Relaxed structures from a DFT study of O on C's site next to a vacancy of C in C (Fd-3m)

They can include metastable forms, forms that only their symmetry keeps from distorting, and reference structures, such as a clean host or a free molecule. Many lattices were held, and may come from another functional. Learned potentials proposed many of the starting structures, and made any amorphous part.

A supercell with the defect (214 C and 1 O atoms, charge -2, net moment 2 μB), relaxed in HSE06:
215
Lattice="0 0 10.6793 0 -10.6793 0 10.6793 0 0" pbc="T T T"
C 4.012 -10.232 0.446
C 5.791 -8.455 0.444
C 0.458 -6.66 0.447
C 4.011 -6.67 0.447
C 7.571 -6.681 0.443
C 2.227 -4.886 0.446
C 5.789 -4.894 0.443
C 9.345 -4.89 0.443
C 0.443 -3.103 0.44
C 4.004 -3.115 0.443
C 7.569 -3.104 0.434
C 2.231 -1.33 0.448
C 5.782 -1.339 0.434
C 9.34 -1.285 0.407
C 7.504 -10.271 0.488
C 0.49 -10.222 0.475
C 2.244 -8.445 0.454
C 9.412 -8.377 0.522
C 6.68 -9.352 1.327
C 3.126 -9.341 1.341
C 10.239 -9.329 1.337
C 1.343 -7.559 1.341
C 4.902 -7.564 1.335
C 8.47 -7.563 1.336
C 3.118 -5.78 1.336
C 6.68 -5.787 1.331
C 10.237 -5.778 1.338
C 1.334 -3.997 1.334
C 4.897 -4.004 1.333
C 8.455 -3.998 1.328
C 3.117 -2.224 1.335
C 6.677 -2.221 1.327
C 10.233 -2.199 1.316
C 4.898 -0.445 1.333
C 8.448 -0.417 1.31
C 1.357 -0.436 1.352
C 2.237 -10.231 2.236
C 5.779 -10.229 2.231
C 9.346 -10.225 2.217
C 0.458 -8.452 2.239
C 4.011 -8.452 2.229
C 7.571 -8.456 2.218
C 2.229 -6.67 2.229
C 5.79 -6.675 2.224
C 9.343 -6.663 2.237
C 0.446 -4.888 2.225
C 4.008 -4.893 2.225
C 7.567 -4.893 2.222
C 2.225 -3.111 2.224
C 5.787 -3.114 2.22
C 9.344 -3.102 2.214
C 0.447 -1.325 2.223
C 4.006 -1.333 2.224
C 7.571 -1.334 2.219
C 1.342 -9.341 3.125
C 4.893 -9.345 3.12
C 8.457 -9.343 3.111
C 3.118 -7.563 3.119
C 6.68 -7.568 3.112
C 10.237 -7.561 3.121
C 1.335 -5.782 3.117
C 4.898 -5.785 3.114
C 8.458 -5.781 3.118
C 3.115 -4.003 3.114
C 6.675 -4.005 3.11
C 10.234 -3.999 3.11
C 1.333 -2.222 3.113
C 4.896 -2.225 3.11
C 8.453 -2.223 3.11
C 3.117 -0.443 3.118
C 6.677 -0.444 3.11
C 10.232 -0.439 3.111
C 0.444 -10.233 4.009
C 4 -10.235 4.005
C 7.567 -10.235 4.003
C 2.227 -8.453 4.013
C 5.789 -8.456 4.005
C 9.345 -8.456 4.009
C 0.446 -6.674 4.011
C 4.008 -6.674 4.006
C 7.567 -6.677 4.006
C 2.225 -4.893 4.006
C 5.786 -4.896 4.003
C 9.343 -4.897 4.003
C 0.444 -3.112 4.003
C 4.005 -3.114 4.003
C 7.565 -3.118 3.999
C 2.223 -1.333 4.005
C 5.784 -1.336 3.998
C 9.343 -1.333 4.002
C 3.113 -9.345 4.898
C 6.674 -9.349 4.894
C 10.232 -9.347 4.902
C 1.334 -7.565 4.903
C 4.897 -7.567 4.895
C 8.455 -7.571 4.901
C 3.115 -5.785 4.896
C 6.675 -5.789 4.894
C 10.234 -5.789 4.9
C 1.333 -4.005 4.894
C 4.895 -4.006 4.893
C 8.455 -4.015 4.885
C 3.112 -2.225 4.893
C 6.673 -2.227 4.888
C 10.231 -2.228 4.892
C 1.331 -0.446 4.898
C 4.886 -0.445 4.884
C 8.453 -0.447 4.893
C 2.223 -10.235 5.788
C 5.767 -10.24 5.767
C 9.342 -10.239 5.795
C 0.443 -8.459 5.796
C 4.004 -8.456 5.784
C 7.569 -8.465 5.795
C 2.225 -6.675 5.788
C 5.787 -6.679 5.786
C 9.344 -6.685 5.797
C 0.444 -4.896 5.787
C 4.005 -4.896 5.785
C 7.565 -4.9 5.781
C 2.222 -3.115 5.784
C 5.784 -3.117 5.782
C 9.338 -3.133 5.766
C 0.438 -1.334 5.789
C 4.001 -1.337 5.78
C 7.559 -1.34 5.775
C 8.457 -2.251 6.648
C 8.451 -9.365 6.697
C 1.336 -9.347 6.682
C 4.891 -9.347 6.668
C 3.117 -7.564 6.675
C 6.677 -7.572 6.678
C 10.233 -7.583 6.7
C 1.333 -5.786 6.677
C 4.896 -5.789 6.674
C 8.454 -5.789 6.676
C 3.112 -4.006 6.674
C 6.673 -4.012 6.672
C 10.231 -4.007 6.672
C 1.331 -2.225 6.674
C 4.889 -2.228 6.672
C 3.115 -0.447 6.674
C 6.648 -0.442 6.651
C 10.223 -0.45 6.687
C 7.549 -10.273 7.56
C 0.453 -10.242 7.576
C 4.007 -10.235 7.563
C 2.231 -8.451 7.569
C 5.782 -8.465 7.56
C 9.34 -8.492 7.614
C 0.447 -6.676 7.574
C 4.006 -6.676 7.566
C 7.571 -6.68 7.565
C 2.223 -4.894 7.566
C 5.784 -4.901 7.563
C 9.344 -4.897 7.566
C 0.438 -3.11 7.565
C 4.001 -3.119 7.562
C 7.559 -3.124 7.559
C 2.228 -1.336 7.563
C 5.775 -1.34 7.559
C 9.301 -1.347 7.552
C 8.302 -0.594 8.305
C 10.223 -2.212 8.449
C 3.123 -9.343 8.456
C 6.685 -9.349 8.462
C 10.313 -9.341 8.51
C 4.898 -7.566 8.454
C 8.449 -7.589 8.482
C 1.357 -7.547 8.463
C 3.117 -5.781 8.456
C 6.677 -5.789 8.456
C 10.232 -5.788 8.46
C 1.331 -4.001 8.453
C 4.886 -4.015 8.454
C 8.453 -4.006 8.452
C 3.115 -2.225 8.453
C 6.648 -2.248 8.458
C 1.347 -0.446 8.453
C 4.895 -0.445 8.454
C 2.239 -10.23 9.348
C 5.792 -10.235 9.344
C 4.012 -8.453 9.346
C 7.503 -8.411 9.307
C 2.237 -6.663 9.347
C 5.779 -6.668 9.349
C 0.444 -4.891 9.346
C 4 -4.894 9.343
C 7.567 -4.896 9.344
C 2.223 -3.111 9.343
C 5.767 -3.133 9.338
C 9.342 -3.104 9.34
C 0.453 -1.323 9.336
C 4.007 -1.336 9.343
C 7.549 -1.339 9.306
C 0.49 -8.424 9.356
C 9.346 -6.682 9.353
O 9.665 -10.058 9.52
C 1.366 -9.33 10.248
C 4.903 -9.344 10.234
C 3.126 -7.558 10.238
C 6.68 -7.573 10.227
C 10.239 -7.562 10.249
C 1.342 -5.774 10.237
C 4.893 -5.779 10.233
C 8.457 -5.788 10.236
C 3.113 -4.001 10.234
C 6.674 -4.005 10.229
C 10.232 -3.997 10.231
C 1.336 -2.217 10.232
C 4.891 -2.231 10.231
C 8.451 -2.202 10.213
C 3.123 -0.443 10.236
C 6.685 -0.437 10.229
C 10.312 -0.389 10.237

A supercell with the defect (214 C and 1 O atoms, charge -2), relaxed in HSE06:
215
Lattice="0 0 10.6793 0 -10.6793 0 10.6793 0 0" pbc="T T T"
C 0.441 -10.242 0.442
C 4.003 -10.242 0.442
C 7.561 -10.232 0.445
C 2.216 -8.476 0.433
C 5.782 -8.459 0.445
C 9.34 -8.456 0.441
C 0.464 -6.659 0.424
C 3.965 -6.743 0.444
C 7.562 -6.672 0.445
C 9.355 -4.895 0.444
C 3.98 -3.138 0.438
C 7.565 -3.116 0.448
C 2.223 -1.347 0.445
C 5.787 -1.334 0.444
C 9.336 -1.33 0.45
C 5.766 -4.896 0.459
C 0.462 -3.129 0.476
C 3.111 -9.356 1.331
C 6.673 -9.344 1.334
C 10.228 -9.35 1.331
C 1.32 -7.589 1.319
C 4.89 -7.579 1.336
C 8.455 -7.561 1.333
O 3.044 -6.046 1.259
C 6.669 -5.782 1.336
C 10.253 -5.775 1.327
C 4.898 -3.986 1.348
C 8.458 -4.005 1.335
C 3.105 -2.239 1.334
C 6.685 -2.213 1.337
C 10.225 -2.216 1.33
C 1.333 -0.451 1.333
C 4.893 -0.449 1.335
C 8.451 -0.438 1.334
C 1.28 -3.937 1.414
C 2.222 -10.241 2.222
C 5.785 -10.236 2.225
C 9.342 -10.233 2.223
C 0.437 -8.463 2.216
C 4.006 -8.469 2.225
C 7.563 -8.45 2.223
C 2.228 -6.737 2.187
C 5.776 -6.666 2.223
C 9.353 -6.667 2.216
C 0.464 -4.865 2.21
C 7.566 -4.892 2.225
C 2.202 -3.118 2.225
C 5.801 -3.091 2.223
C 9.346 -3.115 2.227
C 0.444 -1.335 2.227
C 4 -1.339 2.222
C 7.57 -1.328 2.226
C 4.147 -4.731 2.375
C 1.332 -9.348 3.11
C 4.896 -9.349 3.116
C 8.454 -9.34 3.113
C 3.118 -7.577 3.11
C 6.671 -7.559 3.113
C 10.238 -7.562 3.106
C 1.363 -5.774 3.074
C 4.908 -5.759 3.13
C 8.458 -5.781 3.114
C 3.124 -3.977 3.127
C 6.682 -3.998 3.118
C 10.226 -4.013 3.128
C 1.343 -2.21 3.131
C 4.896 -2.214 3.119
C 8.457 -2.223 3.116
C 3.113 -0.446 3.116
C 6.677 -0.442 3.116
C 10.234 -0.443 3.114
C 0.444 -10.233 4.004
C 4.005 -10.236 4.004
C 7.566 -10.231 4.005
C 2.225 -8.458 4.001
C 5.784 -8.452 4.003
C 9.346 -8.45 4.001
C 0.461 -6.671 3.984
C 4.004 -6.666 3.997
C 7.566 -6.671 4.004
C 2.238 -4.892 3.989
C 5.806 -4.891 4.026
C 9.339 -4.89 4.012
C 0.446 -3.113 4.006
C 4.002 -3.09 4.027
C 7.569 -3.111 4.008
C 2.221 -1.323 4.018
C 5.786 -1.329 4.007
C 9.347 -1.334 4.005
C 3.114 -9.345 4.892
C 6.675 -9.342 4.895
C 10.234 -9.342 4.891
C 1.337 -7.563 4.886
C 4.895 -7.56 4.89
C 8.456 -7.562 4.891
C 3.116 -5.782 4.889
C 6.686 -5.78 4.905
C 10.241 -5.782 4.886
C 1.339 -4.006 4.888
C 4.898 -3.997 4.904
C 8.453 -4.005 4.902
C 3.115 -2.209 4.909
C 6.676 -2.223 4.897
C 10.236 -2.225 4.897
C 1.335 -0.438 4.899
C 4.895 -0.442 4.898
C 8.455 -0.444 4.895
C 2.224 -10.232 5.783
C 5.785 -10.232 5.786
C 9.345 -10.234 5.784
C 0.445 -8.453 5.779
C 4.005 -8.452 5.78
C 7.565 -8.452 5.784
C 2.226 -6.673 5.779
C 5.786 -6.672 5.784
C 9.348 -6.674 5.78
C 0.449 -4.895 5.779
C 4.006 -4.893 5.785
C 7.569 -4.893 5.791
C 2.227 -3.115 5.785
C 5.788 -3.112 5.791
C 9.346 -3.114 5.787
C 0.445 -1.334 5.786
C 4.005 -1.328 5.792
C 7.566 -1.334 5.787
C 1.335 -9.347 6.668
C 4.894 -9.343 6.674
C 8.454 -9.344 6.674
C 3.114 -7.566 6.669
C 6.673 -7.563 6.675
C 10.234 -7.564 6.669
C 1.336 -5.785 6.67
C 4.896 -5.785 6.674
C 8.454 -5.782 6.674
C 3.114 -4.006 6.675
C 6.679 -4.005 6.678
C 10.235 -4.006 6.673
C 1.334 -2.226 6.674
C 4.895 -2.224 6.679
C 8.456 -2.225 6.678
C 3.114 -0.441 6.674
C 6.674 -0.445 6.676
C 10.234 -0.446 6.675
C 0.444 -10.237 7.563
C 4.003 -10.237 7.563
C 7.564 -10.235 7.565
C 2.222 -8.464 7.552
C 5.783 -8.453 7.565
C 9.343 -8.454 7.563
C 0.444 -6.677 7.558
C 4.001 -6.673 7.563
C 7.561 -6.675 7.568
C 2.224 -4.897 7.565
C 5.788 -4.894 7.562
C 9.341 -4.897 7.56
C 0.448 -3.12 7.566
C 4.004 -3.117 7.566
C 7.566 -3.115 7.569
C 2.226 -1.334 7.559
C 5.785 -1.336 7.568
C 9.346 -1.337 7.567
C 3.111 -9.354 8.446
C 1.338 -7.579 8.436
C 10.227 -5.78 8.443
C 4.901 -4.015 8.448
C 3.108 -2.222 8.447
C 6.672 -9.344 8.454
C 10.232 -9.347 8.452
C 4.888 -7.566 8.454
C 8.452 -7.564 8.455
C 3.112 -5.789 8.453
C 6.666 -5.784 8.462
C 1.337 -4.01 8.456
C 8.455 -4.006 8.459
C 6.674 -2.227 8.458
C 10.236 -2.231 8.458
C 1.333 -0.452 8.453
C 4.893 -0.448 8.455
C 8.454 -0.447 8.456
C 2.222 -10.244 9.34
C 5.784 -10.237 9.344
C 9.343 -10.237 9.344
C 0.443 -8.459 9.338
C 3.998 -8.468 9.333
C 7.561 -8.454 9.344
C 2.209 -6.678 9.332
C 9.344 -6.674 9.342
C 0.457 -4.91 9.344
C 3.987 -4.886 9.349
C 7.561 -4.896 9.35
C 5.781 -3.119 9.347
C 0.448 -1.346 9.35
C 4.002 -1.34 9.345
C 7.565 -1.338 9.346
C 5.765 -6.675 9.359
C 2.235 -3.131 9.351
C 9.353 -3.122 9.352
C 1.293 -5.841 10.144
C 1.328 -9.357 10.227
C 4.891 -9.351 10.231
C 8.45 -9.345 10.234
C 3.101 -7.595 10.211
C 6.668 -7.563 10.237
C 10.231 -7.569 10.233
C 8.455 -5.784 10.236
C 3.154 -3.973 10.166
C 6.666 -4.008 10.24
C 10.252 -4.011 10.243
C 1.338 -2.242 10.243
C 4.894 -2.227 10.241
C 8.455 -2.228 10.237
C 3.112 -0.453 10.234
C 10.231 -0.451 10.234
C 6.674 -0.445 10.235
C 4.852 -5.781 10.259
